Relaxed structures from a DFT study of these cases:
- tetrakis(tert-butoxo)hafnium adsorbed on a full inhibitor layer of ethanol (bound by EtOH → C2H5O* + ½ H2; 6.7 per nm²) on bare W(110)
- the reaction Hf(OtBu)4 → C16H35HfO4* + H* (by C-H scission; Hf(OtBu)4 = tetrakis(tert-butoxo)hafnium) at a full inhibitor layer of ethanol (bound by EtOH → C2H5O* + ½ H2; 6.7 per nm²) on bare W(110)
- the reaction [C2H5O]* + Hf(OtBu)4 → OtBu* + [C2H5O]Hf(OtBu)3 (Hf(OtBu)4 = tetrakis(tert-butoxo)hafnium) at a full inhibitor layer of ethanol (bound by EtOH → C2H5O* + ½ H2; 6.7 per nm²) on bare W(110)
- the reaction Hf(OtBu)4 → Hf(OtBu)3* + OtBu* (Hf(OtBu)4 = tetrakis(tert-butoxo)hafnium) at a full inhibitor layer of ethanol (bound by EtOH → C2H5O* + ½ H2; 6.7 per nm²) on bare W(110)
- tetrakis(tert-butoxo)hafnium adsorbed on a full inhibitor layer of ethanol (bound by EtOH → C2H5O* + ½ H2; 6.7 per nm²), less one molecule per cell, on bare W(110)
- the reaction Hf(OtBu)4 → C16H35HfO4* + H* (by C-H scission; Hf(OtBu)4 = tetrakis(tert-butoxo)hafnium) at a full inhibitor layer of ethanol (bound by EtOH → C2H5O* + ½ H2; 6.7 per nm²), less one molecule per cell, on bare W(110)
- the reaction Hf(OtBu)4 → Hf(OtBu)3* + OtBu* (Hf(OtBu)4 = tetrakis(tert-butoxo)hafnium) at a full inhibitor layer of ethanol (bound by EtOH → C2H5O* + ½ H2; 6.7 per nm²), less one molecule per cell, on bare W(110)
- the reaction [C2H5O]* + Hf(OtBu)4 → OtBu* + [C2H5O]Hf(OtBu)3 (Hf(OtBu)4 = tetrakis(tert-butoxo)hafnium) at a full inhibitor layer of ethanol (bound by EtOH → C2H5O* + ½ H2; 6.7 per nm²), less one molecule per cell, on bare W(110)

They can include metastable forms and reference structures, such as a clean host or a free molecule. Learned potentials proposed many of the starting structures, and made any amorphous part.

A slab (C20H50O10W84), relaxed in r2SCAN+rVV10 with the first 42 atoms held:
164
Lattice="12.9382 0 0 -5.9863 11.47 0 0 0 25" pbc="T T F"
W 3.862 0.273 6
W 11.586 0.819 6
W 6.373 1.365 6
W 1.159 1.912 6
W 8.883 2.458 6
W 3.669 3.004 6
W -1.545 3.55 6
W 6.179 4.096 6
W 0.965 4.643 6
W 8.69 5.189 6
W 3.476 5.735 6
W -1.738 6.281 6
W 5.986 6.827 6
W 0.772 7.374 6
W 8.497 7.92 6
W 3.283 8.466 6
W -1.931 9.012 6
W 5.793 9.558 6
W 0.579 10.104 6
W -4.635 10.651 6
W 3.09 11.197 6
W 0 0 8.235
W 7.724 0.546 8.235
W 2.51 1.092 8.235
W 10.235 1.639 8.235
W 5.021 2.185 8.235
W -0.193 2.731 8.235
W 7.531 3.277 8.235
W 2.317 3.823 8.235
W 10.042 4.37 8.235
W 4.828 4.916 8.235
W -0.386 5.462 8.235
W 7.338 6.008 8.235
W 2.124 6.554 8.235
W -3.09 7.101 8.235
W 4.635 7.647 8.235
W -0.579 8.193 8.235
W 7.145 8.739 8.235
W 1.931 9.285 8.235
W -3.283 9.832 8.235
W 4.441 10.378 8.235
W -0.772 10.924 8.235
W 3.277 8.453 10.44
W 3.863 0.285 10.469
W 11.595 0.833 10.498
W 6.377 1.381 10.472
W 1.16 1.902 10.489
W 8.895 2.473 10.453
W 3.678 3.02 10.506
W -1.519 3.554 10.48
W 6.2 4.116 10.452
W 0.968 4.647 10.477
W 8.724 5.225 10.481
W 3.495 5.75 10.489
W -1.731 6.288 10.472
W 5.985 6.841 10.467
W 0.761 7.378 10.463
W 8.493 7.916 10.467
W -1.956 8.976 10.485
W 5.78 9.552 10.501
W 0.576 10.104 10.473
W -4.645 10.655 10.475
W 3.082 11.206 10.463
W 7.718 0.63 12.637
W 7.539 3.309 12.6
W 10.032 4.388 12.594
W 4.913 4.96 12.647
W 7.362 6.074 12.638
W 2.2 6.511 12.583
W 7.146 8.706 12.636
W 1.919 9.307 12.633
W -3.229 9.882 12.579
W 4.314 10.35 12.554
W -0.842 10.898 12.574
W 2.456 1.061 12.651
W 10.209 1.672 12.657
W 5.157 2.249 12.668
W -0.206 2.795 12.671
W 2.385 3.757 12.681
W -0.322 5.481 12.687
W -0.521 8.131 12.681
W 0.056 0.063 12.784
W -2.991 7.177 12.906
W 4.684 7.738 12.886
O 11.042 0.17 14.043
O 5.969 0.693 14.042
O 8.317 4.604 14.092
O 3.194 5.205 14.057
O 2.854 2.309 14.302
O 7.221 9.983 14.314
O -0.175 4.23 14.396
O 0.741 8.922 14.359
O -3.013 7.292 14.841
O 4.625 7.827 14.818
H -3.806 10.384 15
H 1.144 1.657 15.242
H 11.118 3.427 15.348
H -1.779 5.186 15.27
H 0.895 7.089 15.291
H 2.371 8.067 15.278
C -4.721 9.846 15.333
H 6.942 3.884 15.43
C 8.012 4.122 15.421
C -1.162 4.296 15.437
C 1.286 8.108 15.411
H -4.47 8.788 15.411
H 3.743 10.854 15.404
C 4.758 11.261 15.405
C 5.864 0.596 15.48
C 2.082 2.164 15.51
H 8.575 3.192 15.545
C 3.09 5.297 15.495
H -1.915 8.867 15.531
H -1.13 7.298 15.641
H 4.259 3.511 15.726
H 3.188 6.35 15.741
H 5.972 6.595 15.746
H 6.416 8.28 15.683
H 5.444 10.456 15.655
H 1.758 11.098 15.692
H -0.733 11.187 15.705
H 5.335 1.489 15.815
H 2.079 4.973 15.75
C 5.57 7.609 15.838
C -2.094 7.807 15.773
H 7.815 1.386 15.873
H 1.816 3.16 15.858
C 7.228 0.497 16.1
H 10.11 1.716 16.122
H 5.124 4.987 16.132
C 4.158 4.489 16.19
H 3.098 0.413 16.262
C 10.866 0.96 16.345
H 11.849 1.429 16.264
H 7.967 6.103 16.259
C 8.373 5.118 16.488
C 2.805 1.407 16.599
H 9.451 5.217 16.569
H -5.489 11.427 16.597
C -5.179 10.386 16.67
C -0.529 4.358 16.812
C 0.97 8.648 16.796
H 3.691 1.933 16.948
H 0.101 5.246 16.916
H -0.053 9.018 16.852
H 0.074 3.473 17.021
H 1.641 9.459 17.075
H 6.924 9.805 17.067
H 7.145 0.388 17.184
H 3.898 4.365 17.245
C -2.566 7.678 17.214
C 4.966 7.844 17.21
H -3.609 7.984 17.314
H 4.559 8.856 17.283
H 10.724 0.62 17.374
H 7.976 4.779 17.449
H 4.159 7.142 17.429
H -4.359 10.323 17.387
H 2.134 1.297 17.453
H 1.085 7.851 17.536
H -1.314 4.411 17.572
H -2.475 6.66 17.59
H -1.961 8.322 17.857
H 5.733 7.725 17.981

A slab (C36H86HfO14W84, net moment 1 μB), relaxed in r2SCAN+rVV10 with the first 42 atoms held:
221
Lattice="12.9382 0 0 -5.9863 11.47 0 0 0 32.5" pbc="T T F"
W 3.862 0.273 6
W 11.586 0.819 6
W 6.373 1.365 6
W 1.159 1.912 6
W 8.883 2.458 6
W 3.669 3.004 6
W -1.545 3.55 6
W 6.179 4.096 6
W 0.965 4.643 6
W 8.69 5.189 6
W 3.476 5.735 6
W -1.738 6.281 6
W 5.986 6.827 6
W 0.772 7.374 6
W 8.497 7.92 6
W 3.283 8.466 6
W -1.931 9.012 6
W 5.793 9.558 6
W 0.579 10.104 6
W -4.635 10.651 6
W 3.09 11.197 6
W 0 0 8.235
W 7.724 0.546 8.235
W 2.51 1.092 8.235
W 10.235 1.639 8.235
W 5.021 2.185 8.235
W -0.193 2.731 8.235
W 7.531 3.277 8.235
W 2.317 3.823 8.235
W 10.042 4.37 8.235
W 4.828 4.916 8.235
W -0.386 5.462 8.235
W 7.338 6.008 8.235
W 2.124 6.554 8.235
W -3.09 7.101 8.235
W 4.635 7.647 8.235
W -0.579 8.193 8.235
W 7.145 8.739 8.235
W 1.931 9.285 8.235
W -3.283 9.832 8.235
W 4.441 10.378 8.235
W -0.772 10.924 8.235
W 6.201 4.116 10.447
W 3.277 8.451 10.44
W 3.862 0.283 10.467
W 11.597 0.833 10.497
W 6.374 1.376 10.472
W 1.159 1.903 10.491
W 8.895 2.473 10.459
W 3.677 3.019 10.504
W -1.519 3.556 10.48
W 0.969 4.648 10.479
W 8.723 5.226 10.478
W 3.498 5.75 10.488
W -1.732 6.288 10.472
W 5.987 6.84 10.468
W 0.762 7.378 10.462
W 8.494 7.915 10.467
W -1.955 8.976 10.487
W 5.781 9.552 10.501
W 0.577 10.106 10.471
W -4.646 10.657 10.476
W 3.08 11.201 10.462
W 7.526 3.33 12.606
W 10.038 4.419 12.588
W 4.919 4.944 12.646
W 7.376 6.076 12.639
W 2.2 6.51 12.582
W 7.15 8.707 12.634
W 1.922 9.313 12.636
W -3.231 9.889 12.58
W 4.313 10.341 12.553
W -0.839 10.907 12.578
W 7.712 0.605 12.653
W 2.452 1.061 12.655
W 10.246 1.685 12.661
W 5.152 2.242 12.656
W -0.212 2.799 12.676
W 2.391 3.76 12.681
W -0.316 5.487 12.691
W -0.514 8.133 12.681
W 0.046 0.069 12.787
W -2.991 7.184 12.919
W 4.685 7.732 12.885
H 8.576 1.888 13.734
O 11.046 0.15 14.04
O 5.948 0.697 14.051
O 8.314 4.607 14.11
O 3.204 5.213 14.052
O 2.809 2.318 14.312
O 7.216 9.985 14.312
O -0.166 4.236 14.397
O 0.743 8.923 14.362
O -3.003 7.312 14.849
O 4.632 7.815 14.818
H -3.818 10.407 15.001
H 1.09 1.672 15.243
H -1.746 5.22 15.286
H 0.897 7.099 15.311
H 2.375 8.073 15.282
C -4.726 9.857 15.331
H 11.118 3.462 15.36
C 7.999 4.154 15.445
C -1.145 4.318 15.446
C 1.291 8.118 15.419
H -4.463 8.801 15.406
H 3.725 10.83 15.379
C 4.728 11.266 15.403
C 5.856 0.573 15.493
C 2.033 2.173 15.511
H 6.927 3.927 15.455
C 3.084 5.299 15.488
H -1.924 8.905 15.531
H 8.55 3.222 15.599
H -1.12 7.346 15.647
H 1.791 11.151 15.641
H 4.24 3.506 15.736
H 2.068 4.979 15.726
H 3.183 6.352 15.74
H 5.981 6.565 15.718
H 6.43 8.25 15.678
H 5.427 10.488 15.699
H -0.714 11.142 15.706
H 5.302 1.443 15.845
C 5.583 7.579 15.828
C -2.09 7.844 15.777
H 7.773 1.426 15.939
H 1.774 3.167 15.869
H 10.049 1.752 15.967
C 7.226 0.5 16.104
H 3.051 0.415 16.245
C 4.134 4.485 16.2
H 5.104 4.977 16.17
C 10.765 0.999 16.304
H 11.759 1.453 16.302
H 7.978 6.148 16.261
C 8.367 5.159 16.501
C 2.761 1.407 16.59
H 9.447 5.242 16.593
H -5.534 11.414 16.604
C -5.199 10.379 16.67
C -0.504 4.366 16.817
C 0.982 8.673 16.799
H 3.655 1.931 16.921
H 0.148 5.238 16.919
H -0.042 9.039 16.86
H 0.078 3.467 17.029
H 1.65 9.492 17.064
H 6.919 9.775 17.059
H 7.15 0.321 17.18
H 3.847 4.359 17.248
C -2.558 7.711 17.219
C 4.987 7.797 17.207
H 10.504 0.718 17.328
H -3.603 8.01 17.323
H 4.553 8.797 17.282
H 4.202 7.073 17.435
H -4.38 10.332 17.391
H 2.102 1.297 17.455
H 7.955 4.832 17.46
H 1.107 7.884 17.548
H -1.283 4.438 17.58
H -2.46 6.692 17.59
H -1.954 8.358 17.862
H 6.217 2.467 17.955
H 5.764 7.702 17.972
H 4.418 0.136 18.511
H -0.476 1.39 18.587
H 5.409 10.561 18.74
H 4.671 2.731 18.786
C 5.735 2.536 18.932
C 5.373 0.066 19.018
H 9.93 4.656 19.071
H -0.138 10.57 19.128
H 6.171 3.377 19.478
C -0.179 1.306 19.633
H 0.826 0.881 19.676
C 5.944 1.246 19.73
H 7.665 5.477 19.751
H 6.704 10.015 19.814
C 5.726 10.5 19.781
O 7.336 1.047 19.916
C 10.336 4.953 20.041
H -2.205 5.966 19.953
H -0.152 2.308 20.066
O 10.479 1.006 20.281
H -1.783 4.276 20.293
H 5.008 9.879 20.323
C 11.77 0.426 20.392
C 8.065 5.77 20.723
H 8.375 6.816 20.666
H 4.203 1.533 21.017
Hf 8.815 1.623 21.042
C 5.281 1.389 21.112
C 9.243 4.876 21.1
O 8.779 3.538 21.162
H 7.271 5.681 21.467
H 5.7 2.256 21.636
H 5.466 0.494 21.706
C 12.149 0.348 21.868
H -5.783 11.382 21.997
H 12.152 1.348 22.309
H 5.44 11.204 22.409
C 9.79 5.254 22.472
H -2.781 6.282 22.475
H -2.323 4.591 22.742
O 8.608 0.928 22.818
H 9.01 5.159 23.229
H 0.874 10.819 23.977
H 6.257 1.012 24.053
C 8.404 0.84 24.216
H 3.355 10.368 24.311
H 7.857 2.923 24.37
C 6.992 0.318 24.462
H 10.446 0.251 24.604
H 9.581 2.606 24.616
C 8.575 2.231 24.816
C 3.452 11.345 24.786
H 6.802 0.201 25.531
H 8.418 2.214 25.896
H 3.317 11.223 25.863

A slab (C34H81HfO13W84), relaxed in r2SCAN+rVV10 with the first 42 atoms held:
213
Lattice="12.9382 0 0 -5.9863 11.47 0 0 0 32.5" pbc="T T F"
W 3.862 0.273 6
W 11.586 0.819 6
W 6.373 1.365 6
W 1.159 1.912 6
W 8.883 2.458 6
W 3.669 3.004 6
W -1.545 3.55 6
W 6.179 4.096 6
W 0.965 4.643 6
W 8.69 5.189 6
W 3.476 5.735 6
W -1.738 6.281 6
W 5.986 6.827 6
W 0.772 7.374 6
W 8.497 7.92 6
W 3.283 8.466 6
W -1.931 9.012 6
W 5.793 9.558 6
W 0.579 10.104 6
W -4.635 10.651 6
W 3.09 11.197 6
W 0 0 8.235
W 7.724 0.546 8.235
W 2.51 1.092 8.235
W 10.235 1.639 8.235
W 5.021 2.185 8.235
W -0.193 2.731 8.235
W 7.531 3.277 8.235
W 2.317 3.823 8.235
W 10.042 4.37 8.235
W 4.828 4.916 8.235
W -0.386 5.462 8.235
W 7.338 6.008 8.235
W 2.124 6.554 8.235
W -3.09 7.101 8.235
W 4.635 7.647 8.235
W -0.579 8.193 8.235
W 7.145 8.739 8.235
W 1.931 9.285 8.235
W -3.283 9.832 8.235
W 4.441 10.378 8.235
W -0.772 10.924 8.235
W 3.866 0.274 10.489
W 11.576 0.808 10.489
W 6.366 1.384 10.477
W 1.158 1.91 10.458
W 8.882 2.466 10.455
W 3.674 3.013 10.489
W -1.547 3.543 10.48
W 6.182 4.095 10.482
W 0.961 4.644 10.465
W 8.701 5.193 10.484
W 3.494 5.77 10.469
W -1.729 6.292 10.471
W 6 6.839 10.463
W 0.767 7.371 10.478
W 8.506 7.907 10.47
W 3.287 8.484 10.476
W -1.932 9.006 10.476
W 5.767 9.523 10.525
W 0.571 10.089 10.462
W -4.646 10.637 10.455
W 3.093 11.191 10.48
W 7.707 0.579 12.515
W 0.07 0.051 12.61
W 2.424 1.01 12.594
W -0.249 2.689 12.648
W 2.407 3.847 12.618
W 10.051 4.381 12.564
W 4.835 4.949 12.567
W 2.141 6.49 12.564
W 7.111 8.659 12.597
W -3.225 9.844 12.644
W 10.244 1.675 12.707
W 7.464 3.269 12.698
W -0.323 5.45 12.699
W 7.373 6.043 12.673
W -3.087 7.1 12.692
W -0.537 8.139 12.661
W 1.926 9.347 12.67
W -0.827 10.936 12.663
W 5.076 2.164 12.801
W 4.322 10.4 12.761
W 4.583 7.628 12.907
O 3.078 2.377 14.03
O 6.319 10.092 14.002
O -0.022 4.011 14.297
O 7.194 4.707 14.313
O -3.401 8.558 14.321
O 0.696 8.766 14.318
O 10.315 0.364 14.361
O 5.129 0.676 14.394
O 4.537 7.651 14.827
H 1.543 7.016 15.053
H -1.836 4.064 15.282
H -1.638 9.097 15.265
H 0.578 11.006 15.297
H 2.547 11.381 15.278
C 6.083 0.507 15.448
H 6.849 1.287 15.353
C 2.784 2.271 15.438
H 8.942 4.638 15.409
C 1.008 7.917 15.418
C 6.563 9.924 15.425
C 9.543 0.237 15.549
H 1.693 2.282 15.529
C -0.786 3.797 15.484
C 7.886 4.919 15.542
H 5.111 5.791 15.486
C -2.664 8.793 15.522
H 7.287 9.107 15.526
H 1.082 0 15.586
H 9.184 2.338 15.669
H -0.765 2.725 15.707
H 3.159 1.3 15.764
H 2.994 4.361 15.85
H 7.868 5.993 15.761
H -2.293 6.705 15.818
H 0.062 7.567 15.843
H 12.367 0.534 15.925
C 4.596 6.692 15.851
H 5.62 9.596 15.859
H 4.494 3.439 15.993
H 2.775 8.971 16.009
H -3.134 9.642 16.037
H 3.566 6.395 16.095
C 7.09 11.185 16.055
C 3.418 3.412 16.183
H 3.998 10.902 16.15
C 9.512 1.53 16.326
H 7.109 3.092 16.372
H -0.253 5.661 16.411
C -2.667 7.558 16.392
C 1.829 8.65 16.45
C -0.225 4.596 16.636
H 10.497 1.781 16.722
C 7.24 4.134 16.663
H -3.674 7.325 16.738
C 5.444 0.537 16.82
H 0.81 4.315 16.838
H 1.287 9.523 16.82
H 6.261 4.545 16.914
H 6.331 7.452 16.887
H -1.324 11.247 16.899
H 5.015 1.511 17.058
C 5.283 7.228 17.092
H -5.68 11.019 17.123
H 8.818 1.447 17.165
H 3.247 3.302 17.256
H -2.026 7.702 17.267
H 2.044 7.997 17.301
H -0.817 4.419 17.539
H 4.794 8.137 17.454
H 6.207 0.316 17.572
H 7.866 4.166 17.559
H 5.24 6.488 17.896
H 2.779 5.592 18.309
H 7.616 8.821 18.273
H 5.01 11.216 18.348
H 2.589 10.613 18.409
H 7.743 6.348 18.692
H -3.605 9.035 18.663
H 4.892 4.339 18.93
H 9.462 6.432 19.117
C -4.611 8.995 19.085
H 1.775 4.401 19.153
H 10.695 1.222 19.281
C 2.347 5.323 19.275
C 10.919 0.156 19.357
H 8.156 0.567 19.383
C 2.505 10.998 19.427
C 8.447 6.517 19.509
H -4.839 9.962 19.539
H 1.662 6.119 19.579
H 3.964 3.106 19.801
H 11.885 0.035 19.853
C 4.446 4.083 19.893
H 1.753 10.409 19.956
C 8.205 7.89 20.13
C 3.849 10.889 20.139
O 4.206 9.52 20.196
C 3.446 5.154 20.32
H 8.294 5.739 20.261
O 4.136 6.379 20.432
H 5.246 4.008 20.633
O 6.887 7.912 20.637
H -2.737 8.124 20.943
Hf 5.014 7.981 21.034
C -3.773 8.135 21.288
H 9.451 1.014 21.564
H 2.293 3.868 21.64
C 3.749 11.429 21.562
C 2.843 4.81 21.679
H -3.976 9.105 21.746
H 2.16 5.6 21.997
H 9.043 7.363 22.049
H 3.004 10.864 22.126
H 4.71 11.328 22.072
H 3.634 4.719 22.426
O 4.824 8.146 22.935
H 7.195 8.501 24.032
H 6.787 6.78 24.062
C 5.094 8.095 24.322
H 4.429 6.048 24.497
C 6.567 7.749 24.514
H 5.404 10.228 24.455
H 3.153 7.25 24.747
H 3.733 9.719 24.736
C 4.203 7.021 24.938
C 4.778 9.463 24.917
H 6.826 7.705 25.573
H 4.357 6.956 26.017
H 4.958 9.471 25.994

A slab (C34H81HfO13W84), relaxed in r2SCAN+rVV10 with the first 42 atoms held:
213
Lattice="12.9382 0 0 -5.9863 11.47 0 0 0 32.5" pbc="T T F"
W 3.862 0.273 6
W 11.586 0.819 6
W 6.373 1.365 6
W 1.159 1.912 6
W 8.883 2.458 6
W 3.669 3.004 6
W -1.545 3.55 6
W 6.179 4.096 6
W 0.965 4.643 6
W 8.69 5.189 6
W 3.476 5.735 6
W -1.738 6.281 6
W 5.986 6.827 6
W 0.772 7.374 6
W 8.497 7.92 6
W 3.283 8.466 6
W -1.931 9.012 6
W 5.793 9.558 6
W 0.579 10.104 6
W -4.635 10.651 6
W 3.09 11.197 6
W 0 0 8.235
W 7.724 0.546 8.235
W 2.51 1.092 8.235
W 10.235 1.639 8.235
W 5.021 2.185 8.235
W -0.193 2.731 8.235
W 7.531 3.277 8.235
W 2.317 3.823 8.235
W 10.042 4.37 8.235
W 4.828 4.916 8.235
W -0.386 5.462 8.235
W 7.338 6.008 8.235
W 2.124 6.554 8.235
W -3.09 7.101 8.235
W 4.635 7.647 8.235
W -0.579 8.193 8.235
W 7.145 8.739 8.235
W 1.931 9.285 8.235
W -3.283 9.832 8.235
W 4.441 10.378 8.235
W -0.772 10.924 8.235
W 3.867 0.277 10.488
W 11.576 0.812 10.494
W 6.362 1.375 10.471
W 1.161 1.914 10.457
W 8.891 2.477 10.467
W 3.674 3.016 10.494
W -1.54 3.548 10.484
W 6.183 4.094 10.48
W 0.961 4.644 10.463
W 8.714 5.202 10.489
W 3.492 5.765 10.464
W -1.73 6.285 10.477
W 5.993 6.842 10.455
W 0.768 7.369 10.477
W 8.51 7.913 10.471
W 3.287 8.481 10.473
W -1.934 9.006 10.478
W 5.769 9.527 10.519
W 0.573 10.086 10.457
W -4.65 10.645 10.456
W 3.093 11.19 10.478
W 7.711 0.564 12.52
W 0.074 0.06 12.614
W 2.424 1.027 12.596
W 2.4 3.853 12.609
W 10.017 4.417 12.637
W 4.881 4.959 12.584
W 7.366 6.058 12.634
W 2.154 6.49 12.555
W 7.114 8.667 12.592
W -3.226 9.868 12.648
W 10.248 1.655 12.708
W -0.256 2.709 12.651
W 7.471 3.215 12.658
W -0.357 5.448 12.697
W -3.05 7.178 12.713
W -0.528 8.143 12.653
W 1.933 9.347 12.669
W -0.819 10.951 12.663
W 5.092 2.191 12.814
W 4.337 10.383 12.759
W 4.588 7.627 12.894
O 3.086 2.397 14.033
O 6.343 10.085 14.006
O 8.262 4.601 14.07
O -0.032 4.031 14.317
O 0.713 8.749 14.314
O 10.318 0.32 14.359
O 5.133 0.68 14.398
O -3.334 8.582 14.351
O 4.515 7.676 14.832
H 1.817 7.158 15.08
H 6.948 1.137 15.247
H -1.543 9.14 15.235
H -1.825 4.252 15.293
H 2.541 11.328 15.255
C 6.087 0.484 15.443
C 2.749 2.329 15.432
H 4.953 5.768 15.42
C 0.997 7.838 15.377
C 6.605 9.898 15.424
H 0.446 10.918 15.387
C 9.549 0.128 15.541
H 1.658 2.255 15.484
C -0.836 3.812 15.479
C 8.309 4.748 15.507
H 0.106 7.224 15.538
C -2.562 8.844 15.523
H 7.358 9.104 15.505
H -0.983 2.734 15.597
H -4.879 11.457 15.627
H 8.257 5.82 15.712
H 3.186 1.406 15.815
H 9.351 2.235 15.782
H 9.286 4.389 15.843
H 2.795 4.454 15.766
C 5.094 6.801 15.77
H 6.182 6.972 15.809
H 12.376 0.511 15.891
H 7.239 2.938 15.934
H 6.231 4.381 15.894
H -2.146 6.769 15.878
H 5.675 9.534 15.863
H 4.338 3.632 16.043
H -3.019 9.705 16.03
H 3.98 10.737 16.077
C 7.099 11.17 16.063
C 3.257 3.544 16.159
C 7.202 3.995 16.194
C 9.572 1.367 16.406
C -2.548 7.63 16.422
H 2.285 9.173 16.454
H -0.003 5.471 16.586
C 1.373 8.598 16.627
C -0.203 4.406 16.717
C 5.513 0.757 16.817
H -3.559 7.386 16.75
H 10.546 1.515 16.875
H 5.207 1.797 16.936
H 0.57 9.28 16.921
H 4.654 0.11 17.016
H 0.737 3.91 16.956
H 3.407 6.704 17.107
C 4.464 6.972 17.138
H -5.714 11.02 17.138
H 8.819 1.298 17.194
H 3.026 3.457 17.222
H 7.31 4.092 17.278
H -1.928 7.81 17.306
H 1.556 7.907 17.453
H 4.54 8.005 17.491
H 6.277 0.541 17.571
H -0.879 4.287 17.569
H 4.959 6.325 17.87
H 6.943 8.569 18.041
H 7.351 6.162 18.301
H -4.296 8.964 18.363
H 2.834 10.291 18.391
H 9.063 6.329 18.724
H 4.737 4.108 18.794
H 2.378 5.102 18.751
C 7.668 8.792 18.827
C 8.048 6.326 19.125
H 8.457 0.27 19.346
H 7.355 9.708 19.335
C 3.059 10.821 19.318
H 4.118 11.089 19.313
H 1.703 3.603 19.415
H 4.118 2.59 19.467
H 1.055 8.971 19.571
C 4.479 3.59 19.72
C 2.153 4.564 19.673
H 7.954 5.496 19.829
C 7.722 7.641 19.827
H 1.425 5.147 20.241
H 5.385 3.49 20.322
O 6.446 7.52 20.415
O 3.537 8.77 20.43
C 3.425 4.377 20.497
H -3.201 8.052 20.518
C 1.272 9.512 20.493
C 2.739 9.936 20.517
H 0.613 10.381 20.551
O 3.952 5.653 20.784
C 8.734 7.929 20.932
Hf 4.679 7.389 21.147
H 1.058 8.856 21.339
H -4.478 8.844 21.461
H 2.691 2.688 21.647
H 8.752 7.107 21.649
C 3.108 3.683 21.818
C 3.068 10.659 21.82
H 4.126 10.933 21.837
H 8.459 0.098 21.926
H 4.015 3.583 22.417
H 2.384 4.272 22.385
H 2.87 10.007 22.672
O 4.787 7.631 23.044
H 7.19 7.046 23.969
H 6.879 8.778 24.163
H 5.338 5.384 24.321
C 5.133 7.532 24.41
C 6.631 7.786 24.546
H 3.713 5.94 24.748
H 4.574 9.58 24.799
C 4.779 6.128 24.892
H 3.267 8.411 25.048
C 4.337 8.583 25.176
H 6.947 7.726 25.589
H 5.016 6.004 25.95
H 4.57 8.549 26.242

A slab (C18H45O9W84), relaxed in r2SCAN+rVV10 with the first 42 atoms held:
156
Lattice="12.9382 0 0 -5.9863 11.47 0 0 0 25" pbc="T T F"
W 3.862 0.273 6
W 11.586 0.819 6
W 6.373 1.365 6
W 1.159 1.912 6
W 8.883 2.458 6
W 3.669 3.004 6
W -1.545 3.55 6
W 6.179 4.096 6
W 0.965 4.643 6
W 8.69 5.189 6
W 3.476 5.735 6
W -1.738 6.281 6
W 5.986 6.827 6
W 0.772 7.374 6
W 8.497 7.92 6
W 3.283 8.466 6
W -1.931 9.012 6
W 5.793 9.558 6
W 0.579 10.104 6
W -4.635 10.651 6
W 3.09 11.197 6
W 0 0 8.235
W 7.724 0.546 8.235
W 2.51 1.092 8.235
W 10.235 1.639 8.235
W 5.021 2.185 8.235
W -0.193 2.731 8.235
W 7.531 3.277 8.235
W 2.317 3.823 8.235
W 10.042 4.37 8.235
W 4.828 4.916 8.235
W -0.386 5.462 8.235
W 7.338 6.008 8.235
W 2.124 6.554 8.235
W -3.09 7.101 8.235
W 4.635 7.647 8.235
W -0.579 8.193 8.235
W 7.145 8.739 8.235
W 1.931 9.285 8.235
W -3.283 9.832 8.235
W 4.441 10.378 8.235
W -0.772 10.924 8.235
W 5.999 6.841 10.443
W 3.873 0.283 10.487
W 11.566 0.804 10.511
W 6.363 1.379 10.469
W 1.156 1.907 10.46
W 8.888 2.48 10.465
W 3.672 3.015 10.488
W -1.543 3.545 10.483
W 6.182 4.098 10.474
W 0.954 4.64 10.465
W 8.711 5.204 10.485
W 3.487 5.746 10.453
W -1.736 6.281 10.471
W 0.764 7.362 10.469
W 8.508 7.924 10.485
W 3.293 8.48 10.483
W -1.931 9.009 10.482
W 5.782 9.548 10.533
W 0.579 10.09 10.462
W -4.644 10.65 10.466
W 3.095 11.2 10.475
W 7.722 0.571 12.526
W 0.082 0.059 12.644
W 2.42 1.024 12.625
W 7.462 3.23 12.648
W 2.401 3.839 12.597
W 10.004 4.415 12.636
W 4.872 4.977 12.595
W 7.345 6.079 12.627
W 2.151 6.464 12.56
W -0.522 8.129 12.643
W 7.138 8.705 12.628
W 1.911 9.352 12.637
W 10.24 1.627 12.708
W -0.266 2.708 12.653
W -0.382 5.434 12.692
W -3.04 7.167 12.71
W 4.608 7.647 12.713
W -3.166 9.869 12.65
W -0.799 10.963 12.671
W 5.078 2.225 12.788
W 4.312 10.354 12.85
O 3.06 2.407 14.074
O 8.252 4.622 14.056
O 6.863 10.129 14.219
O 5.192 0.782 14.348
O -0.109 4.069 14.33
O -3.242 8.535 14.347
O 0.812 8.593 14.309
O 10.366 0.303 14.404
O 4.318 8.691 14.465
H 2.143 7.06 14.801
H 7.095 1.142 15.042
H -4.339 10.715 15.136
H 0.43 6.79 15.218
C 1.215 7.55 15.191
H -1.365 8.802 15.182
H 2.543 11.363 15.24
H 1.476 2.619 15.331
H -1.939 4.158 15.275
C 6.085 0.939 15.438
C 2.564 2.656 15.41
H 5.179 6.281 15.402
C -5.325 10.332 15.428
C -0.912 3.821 15.482
C 8.19 4.965 15.464
H 8.042 6.049 15.508
C -2.412 8.71 15.495
C 9.542 0.173 15.558
H -0.966 2.738 15.629
H 6.029 8.572 15.605
H 9.29 2.289 15.725
H 2.857 3.683 15.663
H 6.15 4.313 15.658
C 4.959 8.392 15.707
H 0.328 10.315 15.734
H -0.174 0.789 15.829
H 9.169 4.742 15.898
H 7.759 9.358 15.906
H 5.793 1.844 15.977
H -2.341 6.622 15.963
H -2.687 9.661 15.966
H 2.977 0.651 16.06
C 4.754 6.959 16.147
C 7.1 4.225 16.19
H 3.938 10.809 16.151
H 7.347 3.17 16.282
H 3.703 6.705 16.275
C 0.085 11.195 16.327
C 6.93 11.31 16.349
C 9.54 1.444 16.372
C 3.048 1.669 16.444
C -2.587 7.563 16.462
H 4.567 9.075 16.467
H -0.367 5.582 16.619
C 1.489 8.081 16.581
H 2.258 8.855 16.558
C -0.354 4.497 16.716
H 5.962 10.941 16.684
H 10.518 1.627 16.82
H 4.073 1.856 16.75
H -3.616 7.505 16.827
H -0.895 11.054 16.787
H 0.674 4.181 16.906
H 0.579 8.506 17.007
H 5.268 6.802 17.1
H 0.828 11.296 17.123
H 0.607 0.012 17.226
H 8.8 1.38 17.175
H 6.986 4.645 17.193
H 1.821 7.27 17.232
H 2.41 1.756 17.327
H -1.923 7.687 17.321
H -0.962 4.23 17.585
